Relaxed structures: Fm-3m LiF(100) on P4/nmm BaZrN2(001)

2 cells of LiF(100) on 1 of BaZrN2(001), with [010] along [100]; the film is strained by +5.0% and +5.0% in the plane and −2.8% along its normal. The learned potential PET-MAD placed the film on the substrate, for up to three pairs of terminations. DFT then relaxed up to 6 Å on each side of the interface, with the rest of the substrate held and the rest of the film rigid, and the same atoms of each slab alone.

The interface (6 Ba, 18 F, 18 Li, 12 N and 6 Zr atoms), relaxed in r2SCAN+rVV10:
60
Lattice="4.1627 0 0 0 4.1627 0 0 0 53.76" pbc="T T F"
Ba 0.007 2.078 6.527
N 2.077 4.157 6.876
Zr 2.082 4.161 8.852
N 2.081 2.079 9.588
N 0.002 4.159 9.586
Zr 0 2.081 10.309
N 0 2.081 12.298
Ba 2.081 0 12.481
Ba 0 2.081 15.026
N 2.081 0 15.209
Zr 2.081 0 17.2
N 0 0 17.934
N 2.081 2.081 17.934
Zr 0 2.081 18.668
N 0 2.081 20.66
Ba 2.081 0 20.843
Ba 0 2.081 23.388
N 2.081 0 23.57
Zr 2.082 4.161 25.557
N 2.081 2.081 26.288
N 0.002 4.159 26.288
Zr 4.162 2.077 27.021
N 0.032 2.118 28.995
Ba 2.029 4.088 29.206
Li 0.057 2.135 31.162
F 0.07 0.11 31.626
F 2.178 2.166 31.624
Li 2.317 0.248 32.005
Li 0.136 0.095 33.677
F 2.174 0.105 33.742
F 0.098 2.188 33.682
Li 2.16 2.228 33.677
F 0.098 0.108 35.636
Li 0.093 2.183 35.624
F 2.179 2.191 35.636
Li 2.187 0.113 35.663
Li 0.098 0.107 37.577
F 2.179 0.107 37.577
F 0.098 2.188 37.577
Li 2.179 2.188 37.577
F 0.098 0.107 39.506
Li 2.179 0.107 39.506
Li 0.098 2.188 39.506
F 2.179 2.188 39.506
Li 0.098 0.107 41.434
F 2.179 0.107 41.434
F 0.098 2.188 41.434
Li 2.179 2.188 41.434
F 0.098 0.107 43.363
Li 2.179 0.107 43.363
Li 0.098 2.188 43.363
F 2.179 2.188 43.363
Li 0.11 0.113 45.307
F 2.177 0.105 45.296
F 0.096 2.186 45.296
Li 2.191 2.195 45.307
Li 2.182 0.107 47.194
Li 0.101 2.189 47.194
F 0.099 0.107 47.27
F 2.181 2.188 47.27

The strained slab of Fm-3m LiF(100) alone (18 F and 18 Li atoms), relaxed in r2SCAN+rVV10:
36
Lattice="4.1627 0 0 0 4.1627 0 0 0 28.8" pbc="T T F"
F 0.095 0.098 6.647
F 2.176 2.18 6.647
Li 2.179 0.095 6.707
Li 0.097 2.176 6.706
Li 0.094 0.094 8.594
F 2.177 0.098 8.608
F 0.095 2.179 8.607
Li 2.175 2.176 8.594
F 0.094 0.098 10.538
Li 2.173 0.095 10.539
Li 0.092 2.176 10.54
F 2.176 2.179 10.538
Li 0.092 0.098 12.473
F 2.173 0.098 12.473
F 0.092 2.179 12.473
Li 2.173 2.179 12.473
F 0.092 0.098 14.402
Li 2.173 0.098 14.402
Li 0.092 2.179 14.402
F 2.173 2.179 14.402
Li 0.092 0.098 16.33
F 2.173 0.098 16.33
F 0.092 2.179 16.33
Li 2.173 2.179 16.33
F 0.092 0.098 18.259
Li 2.173 0.098 18.259
Li 0.092 2.179 18.259
F 2.173 2.179 18.259
Li 0.104 0.104 20.203
F 2.171 0.095 20.192
F 0.09 2.176 20.192
Li 2.186 2.185 20.203
Li 2.176 0.098 22.09
Li 0.095 2.179 22.09
F 0.094 0.097 22.166
F 2.175 2.178 22.166
